Relaxed structures: amorphous SiO2/HfO2 with an oxide layer of 75% V and 25% Ga

Each slab has the added oxide between SiO2 below and HfO2 above. Learned potentials melted, quenched and relaxed it. DFT then relaxed only its middle, for up to 12 steps.

A slab (Ga2Hf24O114Si24V6), relaxed in r2SCAN:
170
Lattice="10.5 0 0 0 10.5 0 0 0 30" pbc="T T F"
O 9.98 6.447 5.342
O 8.835 9.25 5.363
O 1.002 4.284 5.688
O 8.344 1.584 5.77
Si 9.176 7.733 5.981
O 4.013 0.08 6.144
O 3.7 4.014 6.106
O 8.813 4.104 6.084
O 5.351 8.254 6.137
O 2.123 1.965 6.209
Si 10.143 5.045 6.183
O 7.734 7.048 6.173
Si 8.335 0.041 6.292
O 6.27 3.27 6.354
Si 2.203 3.553 6.514
Si 7.845 2.907 6.605
O 1.362 9.98 6.568
O 6.756 10.362 6.631
O 5.545 5.747 6.724
Si 2.582 0.539 6.796
Si 5.262 9.753 6.76
Si 5.084 4.227 6.922
Si 6.294 7.138 6.854
O 10.095 8.07 7.277
O 9.394 0.018 7.547
Si 0.196 9.522 7.633
O 10.331 5.324 7.785
O 1.98 3.914 8.102
O 7.871 2.614 8.22
O 4.989 9.603 8.347
O 2.798 0.661 8.396
O 6.611 7.559 8.401
O 4.756 4.007 8.492
Si 0.583 4.335 8.832
O 10.26 2.956 9.004
Si 5.32 8.172 9.146
O 0.914 9.46 9.082
O 4.328 6.806 9.226
Si 8.77 2.71 9.545
Si 4.87 5.249 9.559
O 6.451 5.454 9.698
Si 2.104 10.422 9.706
O 0.736 4.962 10.318
O 8.642 1.385 10.439
O 8.701 6.646 10.423
O 8.333 3.965 10.453
O 5.623 8.678 10.645
O 3.018 9.307 10.578
Si 7.693 5.416 10.669
O 1.712 1.069 10.753
O 4.293 4.717 10.946
O 8.502 9.164 11.077
O 0.381 7.915 11.258
Si 9.302 7.792 11.429
Si 4.356 9.156 11.532
V 8.519 0.266 11.788
Si 0.516 4.615 11.93
O 0.548 3.008 12.098
O 4.609 0.065 12.222
Si 1.746 1.908 12.182
O 7.088 5.675 12.215
O 3.023 2.907 12.251
Si 4.33 3.803 12.313
O 5.509 2.655 12.4
O 4.04 7.784 12.414
O 9.543 4.949 12.54
Hf 1.884 7.539 12.451
O 7.088 0.61 12.739
O 1.541 5.601 12.706
O 9.748 0.336 12.77
Si 5.581 1.142 12.988
O 8.939 7.379 12.978
Ga 5.358 6.488 13.183
Si 8.433 5.861 13.271
O 1.794 0.932 13.403
O 4.537 4.938 13.451
O 1.595 8.719 13.824
O 6.369 7.588 14.125
O 5.18 1.028 14.543
O 7.956 5.339 14.664
Ga 1.276 10.352 14.762
Si 6.48 7.925 15.722
O 0.469 1.484 15.764
O 0.04 9.322 15.795
O 2.872 10.363 15.787
V 4.509 0.057 15.869
O 5.262 8.998 15.932
O 3.181 3.357 16.033
O 7.884 8.666 16.108
O 0.697 4.145 16.314
O 8.734 3.13 16.409
O 5.854 3.661 16.428
Hf 7.45 4.798 16.53
O 1.336 6.836 16.516
O 6.23 6.592 16.609
V 10.343 2.677 16.729
O 9.137 6.159 16.934
V 9.365 9.23 16.942
V 4.253 3.737 17.142
V 0.354 5.726 17.06
O 4.904 0.813 17.287
O 9.233 0.33 17.416
O 4.063 5.303 17.804
O 9.949 8.369 18.407
O 10.392 2.609 18.553
O 7.29 5.193 18.578
O 4.008 2.766 18.689
O 3.996 7.957 18.668
O 0.242 5.579 18.803
Hf 5.379 6.602 18.838
O 7.139 2.557 18.909
O 7.153 7.75 18.857
O 7.121 0.081 19.051
Hf 8.838 6.507 19.123
Hf 5.482 1.301 19.212
Hf 8.773 1.301 19.238
O 1.864 10.047 19.796
O 5.316 5.042 20.247
Hf 3.455 8.912 20.283
Hf 0.297 9.021 20.337
O 5.041 10.244 20.341
Hf 3.558 3.845 20.416
Hf 0.369 3.918 20.354
Hf 7.134 3.96 20.363
O 2.03 5.006 20.365
Hf 7.064 9.052 20.372
O 9.203 10.294 20.431
O 8.934 5.014 20.499
O 8.908 2.527 20.831
O 1.875 2.558 20.819
O 5.472 7.712 20.8
O 8.894 7.736 20.784
O 5.437 2.514 20.864
O 1.832 7.75 20.882
O 0.152 3.665 22.462
O 3.65 3.663 22.466
O 7.155 3.668 22.468
O 0.156 8.914 22.475
O 3.665 8.917 22.473
O 7.161 8.919 22.478
O 0.157 1.14 22.657
O 3.656 1.141 22.663
O 7.157 1.145 22.669
O 0.156 6.393 22.661
O 3.656 6.394 22.66
O 7.156 6.395 22.668
Hf 1.905 2.259 22.947
Hf 5.405 2.259 22.954
Hf 8.908 2.26 22.951
Hf 1.907 7.51 22.956
Hf 5.408 7.511 22.96
Hf 8.908 7.513 22.961
Hf 0.154 4.923 24.045
Hf 3.653 4.924 24.047
Hf 7.155 4.925 24.052
Hf 0.158 10.178 24.053
Hf 3.658 10.175 24.055
Hf 7.158 10.177 24.059
O 1.903 3.634 24.416
O 5.404 3.634 24.421
O 8.905 3.635 24.419
O 1.91 8.885 24.424
O 5.408 8.887 24.429
O 8.908 8.886 24.433
O 1.905 0.827 24.478
O 5.405 0.827 24.483
O 8.911 0.828 24.48
O 1.905 6.074 24.476
O 5.402 6.073 24.483
O 8.907 6.074 24.48

A slab (Ga2Hf24O114Si24V6), relaxed in r2SCAN:
170
Lattice="10.5 0 0 0 10.5 0 0 0 30" pbc="T T F"
O 6.786 10.088 5.41
O 1.712 0.873 5.539
O 9.535 0.22 5.615
O 4.285 0.281 5.603
O 4.627 8.132 5.67
O 4.343 5.45 5.917
O 7.779 2.079 5.97
O 3.583 2.873 5.962
O 2.183 6.984 5.985
Si 5.308 9.598 6.021
Si 8.001 0.454 6.148
Si 3.167 1.306 6.171
O 9.868 6.897 6.294
Si 0.483 0.132 6.35
Si 3.774 6.914 6.381
O 8.024 4.979 6.561
O 0.832 9.074 6.623
Si 4.42 4.039 6.745
Si 0.841 7.464 6.773
Si 7.532 3.424 6.893
O 5.934 3.531 6.952
Si 8.569 6.41 7.184
O 7.524 7.674 7.426
O 5.565 9.463 7.618
O 7.997 10.326 7.677
O 0.487 0.898 7.797
O 3.092 1.121 7.776
O 3.866 6.94 8.026
O 8.294 2.97 8.245
Si 7.041 9.083 8.179
O 3.903 4.361 8.259
O 1.005 6.893 8.297
O 0.417 3.866 8.42
Si 1.804 0.98 8.742
O 9.058 6.115 8.694
Si 9.61 3.409 9.034
Si 3.947 5.738 9.132
Si 10.389 6.731 9.45
O 1.794 9.97 9.383
O 5.42 5.997 9.813
O 6.933 8.979 9.77
O 1.858 1.964 10.019
O 10.297 8.241 10.048
O 2.917 5.57 10.353
O 9.227 3.193 10.576
Si 0.935 9.284 10.56
O 0.12 5.827 10.767
O 4.562 9.272 11.119
Si 6.147 9.024 11.184
O 7.334 5.276 11.413
Si 5.904 6.07 11.355
O 0.065 10.386 11.355
Si 2.281 1.977 11.595
O 2.046 8.663 11.574
O 3.183 3.297 11.82
Si 3.196 4.917 11.836
V 8.431 4.028 11.932
O 6.324 7.552 11.854
O 3.039 0.617 12.043
O 6.813 10.24 12.035
O 4.689 5.447 12.241
Si 3.328 9.505 12.169
Si 0.378 5.778 12.367
O 0.933 2.034 12.53
O 7.531 3.035 12.736
O 1.904 5.414 12.691
Si 0.086 0.663 12.77
O 9.774 4.707 12.932
O 9.028 0.97 13.097
O 0.04 7.19 13.145
Si 7.755 0.014 13.303
O 3.651 8.985 13.647
O 8.371 9.007 13.584
O 0.718 10.236 13.937
V 9.36 7.813 14.275
O 6.918 0.481 14.594
O 3.725 4.581 14.587
O 8.363 6.476 14.585
O 8.539 3.434 15.15
Ga 3.748 8.75 15.439
V 8.56 5.027 15.677
O 9.983 8.378 15.71
Hf 0.78 10.049 15.9
O 4.718 10.321 15.907
O 4.439 2.427 16.104
V 3.68 4.053 16.071
O 2.364 0.866 16.181
O 10.178 1.117 16.179
O 4.783 7.52 16.246
V 6.513 0.236 16.305
O 2.182 8.704 16.466
O 2.131 4.395 16.742
O 9.895 4.878 16.668
O 7.281 5.05 16.759
O 7.115 9.27 16.758
O 7.621 1.564 16.947
Hf 9.431 2.69 16.861
V 3.789 1.069 17.015
O 4.685 5.026 17.134
Si 4.591 6.604 17.535
O 5.582 0.769 17.856
O 3.182 6.774 18.321
O 3.232 2.29 18.359
O 0.52 2.99 18.42
O 3.324 10.182 18.387
O 0.733 10.309 18.407
O 5.904 6.729 18.528
O 8.419 3.284 18.608
Hf 1.715 5.059 18.633
O 0.724 6.799 18.582
O 8.455 6.787 18.627
Hf 7.162 5.115 18.799
Hf 1.928 8.515 18.77
Hf 7.269 8.495 18.802
O 8.213 10.34 18.856
Hf 7.008 1.691 19.03
Ga 1.593 1.438 19.051
O 5.904 3.594 19.236
O 5.765 9.006 19.825
Hf 4.182 2.991 20.133
Hf 9.784 6.787 20.141
Hf 9.728 3.223 20.217
O 2.945 4.569 20.151
O 0.276 4.946 20.192
O 0.326 8.553 20.222
Hf 4.295 10.172 20.177
Hf 9.71 10.228 20.182
O 5.488 1.362 20.35
O 0.263 1.46 20.427
O 2.901 8.693 20.513
O 2.876 1.404 20.61
O 8.252 1.627 20.641
O 8.199 4.995 20.562
O 8.335 8.435 20.584
O 4.134 3.227 22.258
O 9.385 3.223 22.254
O 4.135 6.726 22.257
O 9.384 6.722 22.255
O 4.134 10.224 22.257
O 9.383 10.222 22.255
O 1.606 3.223 22.453
O 6.856 3.222 22.452
O 1.606 6.725 22.452
O 6.855 6.722 22.45
O 1.606 10.225 22.453
O 6.855 10.223 22.45
Hf 2.718 1.474 22.741
Hf 7.968 1.473 22.737
Hf 2.719 4.976 22.741
Hf 7.969 4.973 22.737
Hf 2.72 8.475 22.74
Hf 7.968 8.473 22.738
Hf 0.131 3.222 23.841
Hf 5.383 3.223 23.842
Hf 0.131 6.722 23.84
Hf 5.382 6.722 23.841
Hf 0.132 10.222 23.841
Hf 5.383 10.222 23.842
O 4.085 1.476 24.215
O 9.334 1.476 24.212
O 4.085 4.979 24.217
O 9.335 4.974 24.213
O 4.085 8.476 24.216
O 9.335 8.473 24.213
O 1.277 1.472 24.265
O 6.527 1.472 24.263
O 1.276 4.973 24.263
O 6.527 4.972 24.263
O 1.277 8.473 24.265
O 6.528 8.472 24.261

A slab (Ga2Hf24O114Si24V6), relaxed in r2SCAN:
170
Lattice="10.5 0 0 0 10.5 0 0 0 30" pbc="T T F"
O 10.209 9.089 5.496
O 7.659 10.104 5.486
O 9.969 1.146 5.583
O 5.818 1.536 5.601
O 5.078 9.391 5.561
O 4.571 6.675 5.677
O 2.568 8.235 5.696
O 1.618 2.688 5.846
O 4.926 4.071 6.048
Si 9.177 10.267 6.016
Si 6.171 0 6.062
O 2.42 5.132 6.088
O 7.561 3.459 6.236
Si 4.148 8.184 6.15
Si 1.2 8.951 6.21
O 1.77 10.483 6.222
Si 0.911 1.338 6.353
Si 6.017 2.934 6.44
Si 4.015 5.354 6.465
Si 1.333 4.062 6.681
O 10.188 4.301 6.688
Si 8.727 3.839 7.325
O 0.701 8.116 7.514
O 6.209 0.022 7.692
O 9.097 10.41 7.656
O 4.386 8.223 7.773
O 0.667 1.459 7.952
O 5.759 2.565 8.011
O 4.184 5.686 8.074
O 1.819 3.884 8.203
O 8.077 5.046 8.186
O 8.884 2.545 8.298
Si 9.695 1.157 8.542
Si 5.887 1.155 8.802
Si 4.749 7.035 8.834
O 6.361 6.863 9.043
Si 0.97 7.788 9.049
O 1.671 6.333 9.101
Si 1.716 4.782 9.517
Si 7.254 5.586 9.523
O 2.084 8.913 9.453
O 4.487 0.974 9.603
O 7.052 1.086 9.912
O 9.863 0.66 10.093
O 10.307 7.816 10.139
O 6.158 4.569 10.219
O 4.138 7.477 10.273
O 2.99 4.393 10.418
O 0.402 4.5 10.44
Si 3.014 8.558 10.729
O 8.244 5.998 10.759
Si 4.131 0.823 11.18
O 3.536 9.874 11.444
Si 6.961 1.274 11.529
O 3.07 1.968 11.632
Si 9.733 0.266 11.664
Si 0.383 7.889 11.679
Si 3.049 3.587 11.816
Si 6.04 4.114 11.793
O 1.997 7.954 11.814
O 7.008 2.826 11.881
O 5.507 0.794 12.04
Si 0.334 4.821 12.042
O 8.197 0.452 12.145
O 10.193 9.277 12.158
O 0.244 6.426 12.337
O 4.533 3.938 12.364
Si 8.251 5.677 12.379
O 0.164 1.32 12.52
O 1.691 4.08 12.641
O 9.36 4.449 12.612
O 6.752 5.189 12.743
O 8.428 6.926 13.378
V 0.619 1.404 14.218
O 6.726 2.825 14.62
O 2.187 2.046 14.68
O 0.711 10.277 14.711
O 9.955 2.063 15.181
Hf 8.204 7.175 15.317
O 8.756 9.059 15.506
O 6.282 6.64 15.63
O 9.72 5.944 15.854
V 6.324 2.533 16.119
V 10.288 9.582 16.134
O 4.625 2.051 16.16
V 2.874 2.079 16.342
O 4.173 5.26 16.501
O 0.616 8.335 16.698
O 7.468 1.378 16.791
V 5.654 5.625 16.905
O 6.559 4.071 16.991
O 2.372 0.682 17.096
Ga 9.245 1.966 17.085
O 2.217 3.422 17.082
O 9.539 3.804 17.238
O 10.132 0.344 17.288
O 8.159 6.873 17.421
V 9.461 5.461 17.496
O 0.265 5.85 18.641
O 5.662 6.196 18.653
O 3.348 9.059 18.936
O 3.468 2.115 18.971
O 8.712 2.077 18.95
O 6.126 9.184 18.998
O 8.579 9.171 18.988
O 0.934 2.085 19.074
O 8.269 5.215 19.115
O 2.983 5.652 19.057
Hf 2.177 0.344 19.245
O 6.277 2.18 19.207
Hf 2.237 3.729 19.211
Hf 7.371 7.493 19.227
O 0.888 9.157 19.16
Hf 7.413 0.362 19.354
Hf 2.12 7.473 19.365
Ga 7.515 3.578 19.71
Hf 10.078 2.049 20.547
Hf 4.765 2.138 20.528
Hf 4.649 5.68 20.485
Hf 4.738 9.128 20.484
Hf 9.957 9.104 20.518
Hf 9.848 5.5 20.595
O 8.838 7.297 20.643
O 3.617 0.363 20.719
O 3.631 3.875 20.726
O 8.838 0.376 20.799
O 0.898 4.004 20.831
O 3.56 7.407 20.814
O 6.118 4.071 20.922
O 0.858 7.277 20.942
O 6.112 7.333 20.935
O 6.139 0.334 20.968
O 0.895 0.388 20.985
O 8.891 3.705 20.994
O 4.982 2.131 22.636
O 10.231 2.128 22.632
O 4.985 5.629 22.635
O 10.236 5.631 22.634
O 4.985 9.132 22.636
O 10.234 9.133 22.635
O 2.26 2.13 22.834
O 7.51 2.129 22.831
O 2.263 5.628 22.833
O 7.513 5.63 22.829
O 2.263 9.13 22.832
O 7.511 9.13 22.839
Hf 1.149 0.379 23.117
Hf 6.399 0.38 23.121
Hf 1.149 3.88 23.119
Hf 6.398 3.879 23.118
Hf 1.151 7.379 23.118
Hf 6.4 7.379 23.12
Hf 3.734 2.129 24.223
Hf 8.986 2.128 24.219
Hf 3.737 5.628 24.222
Hf 8.985 5.628 24.22
Hf 3.736 9.13 24.221
Hf 8.989 9.128 24.223
O 2.591 0.38 24.645
O 5.033 0.381 24.594
O 7.843 0.381 24.647
O 10.284 0.38 24.592
O 2.59 3.88 24.647
O 5.032 3.878 24.592
O 7.841 3.879 24.642
O 10.281 3.879 24.59
O 2.593 7.38 24.644
O 5.033 7.378 24.593
O 7.842 7.377 24.646
O 10.283 7.381 24.591

A slab (Ga2Hf24O114Si24V6), relaxed in r2SCAN:
170
Lattice="10.5 0 0 0 10.5 0 0 0 30" pbc="T T F"
O 7.376 3.233 5.133
O 6.539 0.26 5.541
Si 7.037 1.801 5.918
O 9.09 5.178 6.033
O 6.461 5.6 6.087
Si 7.638 4.477 6.174
O 8.537 1.467 6.446
O 4.227 7.091 6.547
O 10.352 9.984 6.502
O 6.605 8.215 6.606
O 0.634 2.072 6.726
O 5.668 2.308 6.658
O 10.481 7.232 6.761
Si 6.073 9.755 6.758
Si 5.798 6.813 6.916
O 4.453 9.65 6.894
Si 9.944 0.983 7.032
O 2.06 8.692 7.028
O 3.15 3.108 7.123
O 0.946 4.693 7.135
Si 10.15 5.696 7.158
Si 0.469 8.68 7.278
Si 3.575 8.362 7.364
Si 1.544 3.213 7.464
O 7.687 3.846 7.672
Si 4.573 2.698 7.784
O 6.627 10.364 8.173
O 5.784 6.479 8.523
O 9.738 0.863 8.633
O 4.537 1.378 8.74
O 5.279 3.87 8.698
O 9.519 5.755 8.652
O 0.088 8.867 8.86
O 3.736 7.984 8.954
O 1.504 2.949 9.052
Si 6.876 3.673 9.056
Si 5.978 0.838 9.305
O 6.969 2.123 9.562
Si 10.465 10.312 9.634
Si 4.79 7.011 9.687
O 1.495 0.373 9.844
O 7.496 4.736 10.089
Si 9.011 5.356 10.149
Si 1.855 1.906 10.257
O 3.944 5.905 10.525
O 5.761 0.067 10.674
O 5.704 7.79 10.749
O 3.327 2.073 10.912
O 9.884 4.202 10.879
O 9.569 10.334 10.977
O 9.034 6.653 11.118
O 0.905 2.228 11.493
Si 10.261 3.179 12.065
O 4.732 3.973 12.088
Si 4.052 5.448 12.079
Si 5.903 0.149 12.279
Si 4.009 2.535 12.303
Si 9.046 0.464 12.393
Si 5.75 7.83 12.365
O 9.136 2.097 12.504
O 7.471 0.191 12.639
Si 8.604 6.803 12.68
O 5.074 1.436 12.803
O 2.608 5.284 12.813
O 7.272 7.682 12.808
O 4.881 6.571 12.903
O 5.249 9.284 12.87
O 0.421 3.95 13.348
O 8.362 5.301 13.258
O 2.857 2.788 13.447
O 9.938 10.197 13.508
O 9.674 7.594 13.586
V 2.003 4.203 14.114
O 6.219 3.687 14.545
Si 9.74 8.931 14.517
V 7.566 4.836 14.793
O 3.597 4.553 15.213
O 1.362 5.748 15.181
O 1.121 0.421 15.449
O 6.985 6.137 15.49
O 0.547 8.428 15.489
O 8.536 9.311 15.484
O 1.427 3.219 15.625
V 4.933 3.652 15.755
O 8.677 4.071 15.844
O 4.558 2.069 16.205
V 0.932 1.776 16.345
V 0.84 6.845 16.304
O 3.509 9.45 16.651
O 6.2 9.891 16.74
O 9.75 1.74 16.899
O 10.022 6.298 17.167
Hf 8.321 10.411 17.169
O 5.612 4.092 17.253
Hf 1.459 9.63 17.305
Ga 8.585 3.131 17.389
O 7.319 1.794 17.509
O 1.93 1.218 17.644
O 1.944 7.394 17.558
V 4.855 9.513 17.621
O 10.082 9.701 17.667
Hf 5.402 2.184 18.161
O 4.913 8.174 18.758
O 4.578 0.303 18.857
O 8.677 4.168 18.876
O 7.715 9.813 18.948
O 3.695 2.854 18.992
O 1.136 5.048 19.168
Hf 9.745 6.06 19.256
O 7.956 6.812 19.251
O 1.747 9.841 19.269
O 4.327 5.611 19.38
Hf 2.501 6.557 19.577
Hf 2.422 1.34 19.736
Hf 6.099 6.67 19.77
O 0.689 2.215 19.887
O 6.069 2.976 19.927
O 0.478 7.423 20.08
O 8.422 1.849 20.529
Hf 7.89 3.664 20.715
Hf 4.363 3.956 20.672
Hf 8.086 10.429 20.715
Hf 1.083 3.856 20.832
O 2.908 8.045 20.799
Hf 4.567 9.341 20.798
Ga 1.058 9.047 20.89
O 9.697 4.913 21.117
O 5.939 7.92 21.148
O 2.805 2.753 21.239
O 6.286 5.12 21.176
O 2.671 5.273 21.234
O 9.984 10.099 21.233
O 2.962 0.097 21.296
O 6.141 0.102 21.292
O 1.032 3.983 22.907
O 4.526 3.984 22.905
O 8.029 3.988 22.901
O 1.026 9.234 22.903
O 4.535 9.235 22.901
O 8.025 9.236 22.904
O 1.028 1.259 23.103
O 4.531 1.259 23.097
O 8.029 1.264 23.088
O 1.031 6.509 23.099
O 4.529 6.511 23.095
O 8.028 6.511 23.096
Hf 2.778 0.146 23.386
Hf 6.281 0.144 23.386
Hf 9.776 0.146 23.387
Hf 2.78 5.394 23.391
Hf 6.278 5.396 23.386
Hf 9.779 5.397 23.386
Hf 1.029 2.732 24.491
Hf 4.531 2.728 24.488
Hf 8.029 2.73 24.483
Hf 1.029 7.98 24.487
Hf 4.53 7.98 24.486
Hf 8.028 7.981 24.488
O 2.781 1.581 24.914
O 6.283 1.579 24.911
O 9.774 1.582 24.914
O 2.778 4.022 24.865
O 6.277 4.021 24.857
O 9.777 4.024 24.858
O 2.781 6.832 24.914
O 6.277 6.83 24.913
O 9.779 6.832 24.912
O 2.779 9.273 24.855
O 6.278 9.272 24.862
O 9.774 9.273 24.859

A slab (Ga2Hf24O114Si24V6), relaxed in r2SCAN:
170
Lattice="10.5 0 0 0 10.5 0 0 0 30" pbc="T T F"
O 6.931 1.698 5.443
O 6.355 4.455 5.673
O 7.755 9.486 5.667
O 8.863 3.273 5.792
O 6.727 7.056 5.942
O 9.401 7.14 6.03
Si 7.271 3.165 6.087
Si 6.895 0.259 6.245
O 5.298 10.439 6.247
O 0.881 2.665 6.28
Si 8.002 7.991 6.329
O 4.234 6.1 6.357
Si 5.842 5.8 6.488
O 1.516 6.285 6.496
O 3.029 1.208 6.865
Si 10.006 3.238 6.929
O 3.01 3.944 6.887
Si 10.464 6.344 7.036
Si 2.876 5.554 7.081
Si 2.219 2.569 7.199
O 10.113 4.796 7.375
Si 4.367 0.51 7.45
O 7.133 3.147 7.7
O 7.339 0.576 7.803
O 8.03 8.326 7.914
O 6.109 5.636 8.075
O 9.803 2.257 8.248
O 5.075 1.674 8.353
O 4.183 9.731 8.413
O 10.271 7.116 8.46
Si 6.678 1.872 8.57
O 2.779 5.827 8.681
O 1.797 2.549 8.779
Si 8.895 7.682 9.118
Si 0.367 2.268 9.462
Si 6.454 6.213 9.533
O 5.596 7.615 9.716
Si 4.379 8.753 9.738
O 8.018 6.543 9.78
O 6.893 2.256 10.127
O 3.099 7.833 10.139
Si 2.745 6.243 10.243
O 9.284 8.8 10.212
O 0.463 0.884 10.282
O 10.412 3.445 10.466
O 6.426 4.914 10.484
O 3.766 5.149 10.881
O 4.521 9.827 10.947
Si 6.792 3.506 11.193
O 1.438 6.177 11.22
Si 9.457 8.75 11.811
Si 0.763 0.677 11.87
Si 9.843 3.348 11.984
O 8.214 3.385 11.985
O 2.351 0.488 12.13
O 5.513 3.484 12.21
Si 4.271 4.568 12.316
O 9.803 7.248 12.277
O 0.075 9.791 12.321
Si 3.704 10.081 12.337
Si 0.463 6.15 12.518
O 8.061 9.204 12.485
O 0.043 1.977 12.599
O 10.358 4.672 12.742
O 3.082 3.621 12.995
O 3.438 8.703 13.088
O 4.734 0.542 13.199
O 4.486 5.826 13.249
O 6.147 7.955 13.843
Si 7.32 9.049 13.886
O 1.126 6.533 13.958
O 7.606 5.735 14.061
Ga 4.306 7.421 14.057
O 6.934 10.479 14.496
V 2.926 3.23 14.691
V 5.302 0.658 14.845
O 3.39 1.708 15.029
O 8.222 8.214 15
O 1.288 3.535 15.215
V 7.08 6.631 15.241
O 8.923 2.895 15.356
Si 1.283 7.157 15.431
O 4.04 4.264 15.496
O 2.82 7.705 15.466
O 5.961 2.058 15.571
O 5.328 6.749 15.703
O 0.188 8.402 15.778
O 4.701 9.935 15.832
V 10.46 2.767 16.117
Ga 7.318 3.12 16.203
O 6.757 4.871 16.232
O 0.387 1.149 16.373
O 0.949 6.205 16.692
V 9.187 8.339 16.687
V 4.999 5.005 16.823
O 8.159 6.847 16.905
O 8.521 9.841 17.04
Hf 3.728 8.591 17.132
O 3.739 6.083 17.366
O 2.381 9.924 17.487
O 10.353 3.357 17.66
O 5.084 3.677 17.87
O 7.607 2.646 17.962
Hf 1.181 0.774 18.242
O 9.766 7.975 18.411
O 5.292 8.661 18.382
Hf 7.861 0.697 18.503
O 5.923 6.025 18.495
O 2.413 2.189 18.586
Hf 0.835 6.329 18.684
O 2.525 7.689 18.753
O 9.713 1.246 18.917
Hf 7.836 6.071 19.012
O 5.924 0.865 19.067
O 9.729 5.214 19.133
O 2.199 5.085 19.361
Hf 4.114 6.12 19.375
Hf 9.357 3.175 19.699
Hf 5.923 2.926 19.776
O 7.492 4.356 19.925
O 7.799 9.727 19.887
O 0.741 9.926 19.872
Hf 5.577 9.617 20.067
O 3.73 10.159 20.057
Hf 2.635 3.264 20.201
O 4.481 4.417 20.272
Hf 9.523 8.836 20.367
Hf 2.39 8.867 20.407
O 7.77 1.98 20.487
O 8.013 7.288 20.529
O 0.656 2.762 20.607
O 0.645 7.413 20.593
O 4.242 2.078 20.673
O 4.222 7.621 20.689
O 2.467 0.391 22.231
O 5.97 0.391 22.23
O 9.465 0.385 22.228
O 2.461 5.639 22.229
O 5.968 5.642 22.226
O 9.47 5.635 22.227
O 2.468 2.916 22.419
O 5.967 2.917 22.417
O 9.467 2.911 22.423
O 2.467 8.166 22.42
O 5.967 8.168 22.418
O 9.469 8.162 22.42
Hf 0.717 1.797 22.712
Hf 4.217 1.8 22.712
Hf 7.716 1.798 22.713
Hf 0.717 7.046 22.713
Hf 7.716 7.049 22.707
Hf 4.216 7.051 22.709
Hf 2.467 4.383 23.811
Hf 5.967 4.384 23.808
Hf 9.467 4.383 23.811
Hf 2.467 9.633 23.812
Hf 5.968 9.634 23.811
Hf 9.467 9.631 23.811
O 0.715 0.423 24.183
O 4.217 0.425 24.183
O 7.718 0.425 24.187
O 0.718 3.232 24.238
O 4.218 3.234 24.237
O 7.714 3.235 24.238
O 0.714 5.673 24.188
O 4.215 5.675 24.179
O 7.716 5.676 24.179
O 0.718 8.482 24.239
O 4.218 8.483 24.239
O 7.716 8.483 24.234
